Relaxed surfaces of AgLiLu2O4 (P-3m1)

Miller indices refer to the conventional cell with roughly a = 3.3 Å, c = 11.2 Å. A slab's termination, or an adsorbate's site, needn't be the most stable one. Unless it was free, the lattice is the bulk crystal's, which may come from another functional.

A (0001) slab (2 Ag, 2 Li, 4 Lu and 8 O atoms), relaxed in r2SCAN+rVV10:
16
Lattice="3.325 0 0 0 5.7591 0 0 0 26.4488" pbc="T T F"
Li 0 0.19 8.091
O 1.663 4.963 8.857
O 0 1.746 9.103
Lu 0 3.773 9.891
Lu 1.663 0.928 10.328
O 1.663 2.964 11.086
O 0 5.585 11.239
Ag 1.663 3.047 13.151
Ag 0 5.591 13.298
O 1.663 3.054 15.21
O 0 5.675 15.363
Lu 0 1.951 16.121
Lu 1.663 4.865 16.558
O 1.663 1.133 17.346
O 0 3.675 17.591
Li 1.663 2.69 18.357

A (0001) slab (4 Ag, 4 Li, 8 Lu and 16 O atoms), relaxed in r2SCAN+rVV10 with the first 18 atoms held:
32
Lattice="3.325 0 0 0 5.7591 0 0 0 37.6577" pbc="T T F"
Ag 0 0 13.224
Ag 1.663 2.88 13.224
O 0 0 15.288
O 1.663 2.88 15.288
Lu 0 1.92 16.37
Lu 1.663 4.799 16.37
O 1.663 0.96 17.529
O 0 3.839 17.529
Li 0 0 18.829
Li 1.663 2.88 18.829
O 0 1.92 20.128
O 1.663 4.799 20.128
Lu 1.663 0.96 21.288
Lu 0 3.839 21.288
O 0 0 22.37
O 1.663 2.88 22.37
Ag 0 0 24.433
Ag 1.663 2.88 24.433
Li 0 0.186 8.086
O 1.663 4.963 8.863
O 0 1.773 9.083
Lu 0 3.787 9.918
Lu 1.663 0.955 10.297
O 1.663 2.966 11.131
O 0 5.616 11.196
O 1.663 3.023 26.461
O 0 5.672 26.527
Lu 0 1.925 27.361
Lu 1.663 4.852 27.739
O 1.663 1.107 28.575
O 0 3.676 28.794
Li 1.663 2.694 29.571
